CaBiBS4 (C2/m)

This crystal was built from SrBiBS4 (C2/m; itself a constructed crystal) by replacing Sr by Ca.

How was it computed?
Our DFT code relaxed the cell in r2SCAN, with our DFT code's soft PAW datasets, plane waves to 500 eV, Gaussian smearing of 0.02 eV. That geometry also served for the hybrid HSE06 (our DFT code). A copy was also relaxed with PBEsol (our DFT code).

Computing times, on virtual CPUs of a shared AMD EPYC server
Method | k-points | One run
r2SCAN (our DFT code) | 5×5×4 | 1.8 min on 1 CPU
PBEsol (our DFT code) | 5×5×4 | 51 s on 1 CPU
mBJ (VASP) | 5×5×4 | not given
HSE06 (our DFT code) | 3×3×2 | 66 s on 1 CPU
One run is the wall time to compute the 14-atom cell from scratch, at fixed geometry with those k-points, plus any analysis of its bands, orbitals and charges, which differs between methods.

The cell's proportions changed by 25% as it relaxed. Spin-orbit coupling is left out of the properties listed below, though the crystal holds Bi. The formation energy's elemental references include the S8 molecule.

What does the calculation predict?
Property | r2SCAN | HSE06 | PBEsol
Band gap (eV) | 2.28 | 2.76 | 1.53
Formation energy (eV/atom) | −1.012 | n/a | −0.879
Volume per atom (Å³) | 24.04 | n/a | 22.45
Mean static permittivity | 28.2 | n/a | 27.2
Harmonic-mean electron mass (m_e) | 0.458 | n/a | n/a
Harmonic-mean hole mass (m_e) | n/a | n/a | 0.60

In r2SCAN the gap is direct; the valence edge is mainly S p.

What is known of its stability?
At 0 K, r2SCAN finds no imaginary vibration at the zone centre, though PBEsol finds almost no stiffness against one strain.

Where are the atoms?
The crystal is monoclinic (C2/m). Its primitive cell in extended XYZ format, in Å:
14
Lattice="3.0893 1.8574 6.2327 -3.0893 1.8574 6.2327 0 -8.7905 -0.1696" pbc="T T T"
B 0 -5.699 1.175
B 0 0.623 11.121
S 0 -7.081 -0.001
S 0 2.005 12.297
S 0 -7.232 4.164
S 0 2.156 8.131
S 1.535 -3.145 7.992
S -1.535 -1.931 4.303
S 1.535 -1.931 4.303
S -1.535 -3.145 7.992
Ca 0 -0.295 2.284
Ca 0 -4.781 10.012
Bi 0 -0.439 5.899
Bi 0 -4.636 6.396

B has 3 S at 1.80 to 1.82 Å.